Relaxed crystal structures

Ag2SiF6 (C2/m), relaxed in r2SCAN:
{"group": "C2/m", "cell": {"a": 9.437, "b": 5.348, "c": 5.894, "beta": 128.36}, "sites": [["Ag", "4i", 0.222, 0, 0.7162], ["Si", "2a", 0, 0, 0], ["F", "4i", 0.219, 0, 0.3042], ["F", "8j", 0.048, 0.2238, 0.8531]]}

In2SiO4F2 (Pnma), relaxed in r2SCAN:
{"group": "Pbnm", "cell": {"a": 4.31, "b": 9.776, "c": 9.914}, "sites": [["In", "8d", 0.8663, 0.1311, 0.0855], ["Si", "4c", 0.3528, 0.9205, 0.25], ["O", "4c", 0.612, 0.0433, 0.25], ["O", "4c", 0.5026, 0.7656, 0.25], ["O", "8d", 0.14, 0.946, 0.1155], ["F", "8d", 0.378, 0.1789, 0.0239]]}

Ga2SiO4F2 (Pnma), relaxed in r2SCAN:
{"group": "Pbnm", "cell": {"a": 4.748, "b": 9.042, "c": 8.64}, "sites": [["Ga", "8d", 0.9008, 0.1287, 0.0843], ["Si", "4c", 0.3964, 0.9388, 0.25], ["O", "4c", 0.6992, 0.0269, 0.25], ["O", "4c", 0.4556, 0.7593, 0.25], ["O", "8d", 0.2172, 0.989, 0.0954], ["F", "8d", 0.582, 0.2517, 0.0648]]}

Ba3Nb6Si4O26 (P31m), relaxed in r2SCAN:
{"group": "P31m", "cell": {"a": 9.022, "c": 7.825}, "sites": [["Ba", "3c", 0.3984, 0, 0], ["Nb", "3c", 0.7602, 0, 0.2712], ["Nb", "3c", 0.7638, 0, 0.7582], ["Si", "2b", "1/3", "2/3", 0.2904], ["Si", "2b", "1/3", "2/3", 0.7008], ["O", "2b", "1/3", "2/3", 0.4954], ["O", "3c", 0.1775, 0, 0.2637], ["O", "3c", 0.1795, 0, 0.7281], ["O", "3c", 0.7199, 0, 0.4979], ["O", "3c", 0.7746, 0, 0.9947], ["O", "6d", 0.1823, 0.6935, 0.7796], ["O", "6d", 0.1826, 0.6952, 0.2119]]}
